Relaxed structures from a DFT study of Ge on Si's site next to interstitial O in SiO2 (P3221)

They can include metastable forms, forms that only their symmetry keeps from distorting, and reference structures, such as a clean host or a free molecule. Many lattices were held, and may come from another functional. Learned potentials proposed many of the starting structures, and made any amorphous part.

A supercell with the defect (1 Ge, 97 O and 47 Si atoms, charge -2), relaxed in r2SCAN:
145
Lattice="-12.2981 4.2602 0 -2.4596 -12.7805 0 7.3788 4.2602 10.8321" pbc="T T T"
Si -8.57 -6.26 0.046
Si -11.004 -1.962 0.001
Si -8.706 2.322 0.028
Si -6.23 -10.612 0.139
O -3.354 -10.52 0.104
Ge -13.795 -6.241 0.133
Si -6.111 -1.977 0.051
O -11.959 -6.148 0.424
O -2.169 -5.981 0.647
O -9.54 -1.726 0.646
O -7.101 -5.953 0.657
O -4.656 -1.725 0.69
O -5.181 1.571 0.681
O -12.066 2.485 0.656
O -7.411 2.758 0.865
O -4.637 -6.751 1.092
O -2.206 -2.585 1.08
O -9.687 1.616 1.101
O -9.548 -6.741 1.231
O -7.102 -2.495 1.22
O -11.996 -2.425 1.184
O -5.323 -10.609 1.427
Si -3.61 -10.785 1.731
Si -11.105 -6.537 1.707
Si -6.295 1.984 1.735
O -1.838 -10.92 1.841
Si -6.077 -6.514 1.773
Si -1.182 -6.534 1.802
Si -8.585 -2.292 1.822
Si -3.606 -2.256 1.801
Si -11.085 1.955 1.816
O -6.642 -7.876 2.401
O -1.672 -7.935 2.396
O -9.133 -3.698 2.378
O -4.13 -3.639 2.445
O -6.862 0.616 2.384
O -11.55 -7.902 2.462
O 0.671 -3.68 2.457
O -1.407 0.516 2.516
O -3.693 -9.582 2.919
O -11.077 -5.386 2.876
O -5.851 2.959 2.938
O -1.153 -5.459 3.018
O -5.956 -5.434 2.972
O 1.359 -1.204 2.979
O -3.441 -1.145 2.95
O -8.557 -1.244 3.055
Si -2.631 -8.579 3.539
Si -10.07 -4.333 3.541
Si -7.486 -8.594 3.565
Si -5.04 -4.278 3.613
Si -0.213 -4.314 3.647
Si -7.63 -0.052 3.63
Si -2.463 -0.008 3.586
Si -10.033 4.244 3.595
O -3.44 -7.349 4.242
O -6.002 -3.148 4.24
O -3.433 1.118 4.23
O -8.507 -7.541 4.252
O -10.916 -3.164 4.266
O -1.139 -3.181 4.318
O -8.558 1.035 4.363
O 1.346 1.001 4.43
O -9.099 -5.01 4.644
O -1.696 -9.206 4.711
O -6.556 -0.632 4.692
O -9.034 3.592 4.703
O -4.037 3.646 4.722
O -4.087 -4.866 4.779
O 0.77 -4.924 4.775
O -1.67 -0.671 4.849
Si -8.558 -6.355 5.346
Si -3.552 -6.257 5.41
Si 1.326 -6.297 5.419
Si -6.051 -2.002 5.379
Si 1.305 2.249 5.434
Si -8.534 2.256 5.425
Si -3.529 2.255 5.358
Si -1.168 -2.055 5.48
O -7.078 -6.097 5.939
O -9.517 -1.763 6.049
O -4.587 -1.783 6.012
O -7.036 2.523 5.967
O 2.783 2.552 6.026
O -2.13 -5.987 6.131
O 0.305 -1.861 6.109
O -2.098 2.51 6.058
O -4.598 -6.766 6.537
O -7.056 -2.484 6.539
O -4.569 1.784 6.51
O 0.329 -6.788 6.594
O -7.077 6.019 6.571
O -2.164 -2.555 6.653
O 2.806 -2.417 6.659
O 0.355 1.853 6.691
Si -6.075 -6.527 7.137
Si -6.036 2.014 7.136
Si -3.641 -2.256 7.24
Si -8.491 -2.215 7.228
Si 3.768 2.067 7.212
Si -1.108 -6.512 7.272
Si 1.333 -2.255 7.291
Si -1.136 2.054 7.267
O -6.593 0.648 7.744
O -4.107 4.871 7.811
O -1.648 -7.895 7.904
O -9.006 -3.605 7.856
O -4.208 -3.591 7.929
O -1.643 0.674 7.924
O 3.211 0.705 7.88
O 0.876 -3.631 7.991
O -6.075 -5.381 8.259
O 3.89 -5.307 8.315
O -3.563 -1.06 8.313
O -5.979 3.125 8.314
O 3.851 3.211 8.344
O -0.985 -5.41 8.444
O 1.349 -1.08 8.402
O -1.143 3.209 8.405
Si 2.35 -8.448 9.029
Si -5.257 -4.199 9.017
Si -2.629 0.024 9.035
Si -7.452 0.062 9.004
Si 2.294 0.057 9.042
Si -5.055 4.267 8.97
Si -0.07 -4.272 9.141
Si -0.163 4.313 9.06
O -6.286 -3.14 9.583
O 3.869 -3.025 9.58
O -6.001 5.407 9.599
O 1.46 -7.295 9.681
O -1.063 -3.144 9.738
O -3.547 1.181 9.677
O 1.344 1.171 9.715
O -1.029 5.513 9.685
O -6.39 -0.38 10.114
O -4.398 -4.875 10.21
O -1.717 -0.64 10.187
O 3.249 -0.561 10.189
O 0.709 3.638 10.232
O 5.675 3.614 10.175
O -4.135 3.673 10.161
O 0.842 -4.871 10.326
Si 3.771 -1.971 10.79
Si 6.189 2.236 10.791
